Relaxed crystal structures

PtO2 (Pa-3), relaxed in B3LYP:
{"group": "Pa-3", "cell": {"a": 4.953}, "sites": [["Pt", "4a", 0, 0, 0], ["O", "8c", 0.3432, 0.3432, 0.3432]]}

Pt7GaO15F (R3), relaxed in B3LYP:
{"group": "R3", "cell": {"a": 7.021, "c": 17.103}, "sites": [["Ga", "3a", 0, 0, 0.0001], ["Pt", "3a", 0, 0, 0.4997], ["Pt", "9b", 0.8293, 0.6562, 0.1668], ["Pt", "9b", 0.8326, 0.6668, 0.6664], ["F", "3a", 0, 0, 0.1694], ["O", "3a", 0, 0, 0.3233], ["O", "3a", 0, 0, 0.6734], ["O", "3a", 0, 0, 0.8315], ["O", "9b", 0.2705, 0.0423, 0.0582], ["O", "9b", 0.7351, 0.9628, 0.9431], ["O", "9b", 0.2781, 0.0523, 0.5552], ["O", "9b", 0.7269, 0.9532, 0.4427]]}

Pt7RhO15F (R3), relaxed in B3LYP:
{"group": "R3", "cell": {"a": 7.035, "c": 17.12}, "sites": [["Rh", "3a", 0, 0, 0.0016], ["Pt", "3a", 0, 0, 0.4997], ["Pt", "9b", 0.8286, 0.6554, 0.167], ["Pt", "9b", 0.8332, 0.6669, 0.6664], ["F", "3a", 0, 0, 0.1719], ["O", "3a", 0, 0, 0.3248], ["O", "3a", 0, 0, 0.6694], ["O", "3a", 0, 0, 0.8236], ["O", "9b", 0.273, 0.0397, 0.0588], ["O", "9b", 0.7357, 0.967, 0.9423], ["O", "9b", 0.2792, 0.0537, 0.555], ["O", "9b", 0.7266, 0.9531, 0.4428]]}

Pt7RhO15Cl (R3), relaxed in B3LYP:
{"group": "R3", "cell": {"a": 7.147, "c": 17.155}, "sites": [["Rh", "3a", 0, 0, -0.0001], ["Pt", "3a", 0, 0, 0.4997], ["Pt", "9b", 0.8241, 0.6473, 0.1657], ["Pt", "9b", 0.835, 0.6686, 0.6664], ["Cl", "3a", 0, 0, 0.1841], ["O", "3a", 0, 0, 0.3369], ["O", "3a", 0, 0, 0.666], ["O", "3a", 0, 0, 0.819], ["O", "9b", 0.2792, 0.0454, 0.0567], ["O", "9b", 0.7328, 0.9576, 0.9429], ["O", "9b", 0.2678, 0.0387, 0.556], ["O", "9b", 0.7261, 0.9554, 0.4428]]}

Pt7IrO15F (R3), relaxed in B3LYP:
{"group": "R3", "cell": {"a": 7.043, "c": 17.152}, "sites": [["Ir", "3a", 0, 0, 0.0019], ["Pt", "3a", 0, 0, 0.4997], ["Pt", "9b", 0.8286, 0.6554, 0.167], ["Pt", "9b", 0.8331, 0.6669, 0.6663], ["F", "3a", 0, 0, 0.173], ["O", "3a", 0, 0, 0.325], ["O", "3a", 0, 0, 0.6694], ["O", "3a", 0, 0, 0.8231], ["O", "9b", 0.2707, 0.0368, 0.0589], ["O", "9b", 0.7373, 0.9694, 0.9423], ["O", "9b", 0.2795, 0.0542, 0.5549], ["O", "9b", 0.7261, 0.952, 0.4429]]}

Pt7IrO15F (R3), relaxed in HSEsol:
{"group": "R3", "cell": {"a": 6.898, "c": 16.79}, "sites": [["Ir", "3a", 0, 0, 0.0017], ["Pt", "3a", 0, 0, 0.4996], ["Pt", "9b", 0.8292, 0.6564, 0.1669], ["Pt", "9b", 0.8332, 0.6669, 0.6663], ["F", "3a", 0, 0, 0.173], ["O", "3a", 0, 0, 0.3249], ["O", "3a", 0, 0, 0.6701], ["O", "3a", 0, 0, 0.8243], ["O", "9b", 0.2717, 0.0385, 0.0586], ["O", "9b", 0.7352, 0.9666, 0.9426], ["O", "9b", 0.2778, 0.0518, 0.5551], ["O", "9b", 0.7269, 0.9535, 0.4428]]}

Pt7RhO15F (P31), relaxed in B3LYP:
{"group": "P3_1", "cell": {"a": 7.017, "c": 17.227}, "sites": [["Pt", "3a", 0.683, 0.6681, 0.0023], ["Pt", "3a", 0.1598, 0.6696, 0.0021], ["Pt", "3a", 0.6668, 0.1668, 0.0006], ["Pt", "3a", 0.1679, 0.1699, 0.0017], ["Pt", "3a", 0.0011, 0.3355, 0.1678], ["Pt", "3a", 0.5033, 0.3367, 0.1673], ["Pt", "3a", 0.5069, 0.8374, 0.1627], ["Rh", "3a", 0.0049, 0.8385, 0.169], ["F", "3a", 0.3965, 0.6212, 0.9438], ["O", "3a", 0.3311, 0.0021, 0.0093], ["O", "3a", -0.0006, 0.3358, 0.9937], ["O", "3a", 0.9381, 0.7016, 0.0596], ["O", "3a", 0.6179, 0.8887, 0.0555], ["O", "3a", 0.4431, 0.3993, 0.0585], ["O", "3a", 0.7116, 0.4354, 0.9439], ["O", "3a", 0.9049, 0.9374, 0.9448], ["O", "3a", 0.6706, 0.6702, 0.1699], ["O", "3a", 0.3398, 0.0033, 0.1676], ["O", "3a", 0.277, 0.3866, 0.2238], ["O", "3a", 0.9716, 0.5692, 0.2277], ["O", "3a", 0.7701, 0.0656, 0.2241], ["O", "3a", 0.7307, 0.2918, 0.1108], ["O", "3a", 0.0384, 0.1054, 0.1094], ["O", "3a", 0.2297, 0.606, 0.109]]}

YPt7O15F (R3), relaxed in B3LYP:
{"group": "R3", "cell": {"a": 7.182, "c": 17.224}, "sites": [["Y", "3a", 0, 0, 0.0014], ["Pt", "3a", 0, 0, 0.4996], ["Pt", "9b", 0.828, 0.6538, 0.1671], ["Pt", "9b", 0.8327, 0.667, 0.6664], ["F", "3a", 0, 0, 0.162], ["O", "3a", 0, 0, 0.3253], ["O", "3a", 0, 0, 0.673], ["O", "3a", 0, 0, 0.8442], ["O", "9b", 0.2956, 0.0521, 0.061], ["O", "9b", 0.7113, 0.9548, 0.9411], ["O", "9b", 0.2736, 0.0421, 0.5558], ["O", "9b", 0.7309, 0.9645, 0.4418]]}

Pt7IrO15F (P31), relaxed in B3LYP:
{"group": "P3_1", "cell": {"a": 7.029, "c": 17.227}, "sites": [["Pt", "3a", 0.683, 0.6691, 0.0023], ["Pt", "3a", 0.1602, 0.6704, 0.0022], ["Pt", "3a", 0.6673, 0.1676, 0.0006], ["Pt", "3a", 0.1691, 0.1711, 0.0014], ["Pt", "3a", 0.0006, 0.3355, 0.1677], ["Pt", "3a", 0.5026, 0.3368, 0.1673], ["Pt", "3a", 0.5062, 0.8373, 0.1626], ["Ir", "3a", 0.0039, 0.8386, 0.1681], ["F", "3a", 0.3964, 0.6223, 0.9434], ["O", "3a", 0.3314, 0.0028, 0.0085], ["O", "3a", 0.9998, 0.3363, 0.9952], ["O", "3a", 0.9337, 0.6932, 0.0618], ["O", "3a", 0.618, 0.8893, 0.0554], ["O", "3a", 0.4436, 0.3996, 0.0583], ["O", "3a", 0.7141, 0.4371, 0.944], ["O", "3a", 0.9064, 0.9374, 0.9441], ["O", "3a", 0.6701, 0.6705, 0.1723], ["O", "3a", 0.3379, 0.0033, 0.1671], ["O", "3a", 0.2763, 0.3864, 0.2238], ["O", "3a", 0.9723, 0.5706, 0.2273], ["O", "3a", 0.7681, 0.0668, 0.2243], ["O", "3a", 0.7279, 0.2879, 0.1113], ["O", "3a", 0.0357, 0.1034, 0.1089], ["O", "3a", 0.2315, 0.6046, 0.1087]]}

Pt7AuO15F (P31), relaxed in B3LYP:
{"group": "P3_1", "cell": {"a": 7.023, "c": 17.678}, "sites": [["Pt", "3a", 0.6806, 0.6548, 0.0027], ["Pt", "3a", 0.1586, 0.6584, -0.0012], ["Pt", "3a", 0.6642, 0.1588, 0.001], ["Pt", "3a", 0.1655, 0.1589, 0.0038], ["Pt", "3a", 0.0058, 0.3333, 0.1674], ["Pt", "3a", 0.508, 0.3347, 0.1666], ["Pt", "3a", 0.5112, 0.8354, 0.1619], ["Au", "3a", 0.0095, 0.8355, 0.1692], ["F", "3a", 0.3944, 0.6117, 0.9408], ["O", "3a", 0.3288, -0.0079, 0.0107], ["O", "3a", 0.9969, 0.3252, 0.9913], ["O", "3a", 0.935, 0.6849, 0.0529], ["O", "3a", 0.617, 0.8805, 0.0562], ["O", "3a", 0.4404, 0.3913, 0.0598], ["O", "3a", 0.699, 0.4221, 0.9424], ["O", "3a", 0.9018, 0.9255, 0.9531], ["O", "3a", 0.675, 0.6669, 0.1671], ["O", "3a", 0.3446, 0.0027, 0.1681], ["O", "3a", 0.286, 0.392, 0.2225], ["O", "3a", 0.976, 0.5645, 0.2292], ["O", "3a", 0.7849, 0.0585, 0.223], ["O", "3a", 0.7304, 0.2802, 0.1108], ["O", "3a", 0.042, 0.1035, 0.1084], ["O", "3a", 0.2253, 0.609, 0.1086]]}

Pt7IrO15F (P32), relaxed in B3LYP:
{"group": "P3_2", "cell": {"a": 7.03, "c": 17.227}, "sites": [["Pt", "3a", 0.0149, 0.6716, 0.002], ["Pt", "3a", 0.4928, 0.6723, 0.0023], ["Pt", "3a", 0.0001, 0.1679, 0.0002], ["Pt", "3a", 0.5002, 0.1714, 0.0006], ["Pt", "3a", 0.3332, 0.3354, 0.1673], ["Pt", "3a", 0.8333, 0.8354, 0.1668], ["Pt", "3a", 0.8322, 0.3381, 0.1627], ["Ir", "3a", 0.335, 0.8377, 0.1676], ["F", "3a", 0.7283, 0.6233, 0.9433], ["O", "3a", 0.6636, 0.0042, 0.0083], ["O", "3a", 0.332, 0.3376, 0.9944], ["O", "3a", 0.265, 0.6945, 0.0609], ["O", "3a", 0.9487, 0.8908, 0.056], ["O", "3a", 0.7741, 0.4026, 0.0575], ["O", "3a", 0.0387, 0.4351, 0.9429], ["O", "3a", 0.2356, 0.9402, 0.9439], ["O", "3a", -0.0014, 0.6699, 0.1712], ["O", "3a", 0.6686, 0.0053, 0.1668], ["O", "3a", 0.604, 0.375, 0.2232], ["O", "3a", 0.282, 0.5586, 0.2245], ["O", "3a", 0.0983, 0.0699, 0.226], ["O", "3a", 0.0592, 0.2877, 0.1091], ["O", "3a", 0.3691, 0.1044, 0.1086], ["O", "3a", 0.5625, 0.6045, 0.1102]]}

Pt7IrO15F (Pm), relaxed in B3LYP:
{"group": "Pm", "cell": {"a": 6.501, "b": 6.383, "c": 6.454, "beta": 90.78}, "sites": [["Pt", "1a", 0.992, 0, 0], ["Pt", "1a", 0.51, 0, 0.5013], ["Ir", "1b", 0.0108, 0.5, -0.0002], ["Pt", "1b", 0.5088, 0.5, 0.5013], ["Pt", "2c", 0.5162, 0.2555, 0.0021], ["Pt", "2c", 0.0083, 0.2495, 0.5], ["F", "1a", 0.2996, 0, 0.9668], ["O", "1a", 0.695, 0, 0.0334], ["O", "1a", 0.818, 0, 0.4655], ["O", "1a", 0.2, 0, 0.5381], ["O", "1b", 0.3197, 0.5, 0.9812], ["O", "1b", 0.718, 0.5, 0.0445], ["O", "1b", 0.8177, 0.5, 0.4665], ["O", "1b", 0.1992, 0.5, 0.5361], ["O", "2c", 0.5428, 0.2512, 0.6918], ["O", "2c", 0.4747, 0.2502, 0.311], ["O", "2c", 0.0412, 0.2478, 0.1901], ["O", "2c", 0.9739, 0.2519, 0.8094]]}

Pt7RhO15F (Pm), relaxed in B3LYP:
{"group": "Pm", "cell": {"a": 6.502, "b": 6.324, "c": 6.456, "beta": 90.78}, "sites": [["Pt", "1a", 0.992, 0, 0], ["Pt", "1a", 0.5083, 0, 0.4993], ["Rh", "1b", 0.0088, 0.5, -0.0002], ["Pt", "1b", 0.5069, 0.5, 0.4993], ["Pt", "2c", 0.5132, 0.2582, -0.0002], ["Pt", "2c", 0.0066, 0.2492, 0.4996], ["F", "1a", 0.3124, 0, 0.9669], ["O", "1a", 0.6968, 0, 0.0374], ["O", "1a", 0.8155, 0, 0.4617], ["O", "1a", 0.1996, 0, 0.5418], ["O", "1b", 0.3197, 0.5, 0.9618], ["O", "1b", 0.6994, 0.5, 0.0438], ["O", "1b", 0.8153, 0.5, 0.4611], ["O", "1b", 0.1982, 0.5, 0.5365], ["O", "2c", 0.5425, 0.2516, 0.6906], ["O", "2c", 0.4712, 0.2511, 0.3079], ["O", "2c", 0.0457, 0.247, 0.1909], ["O", "2c", 0.9652, 0.251, 0.8077]]}
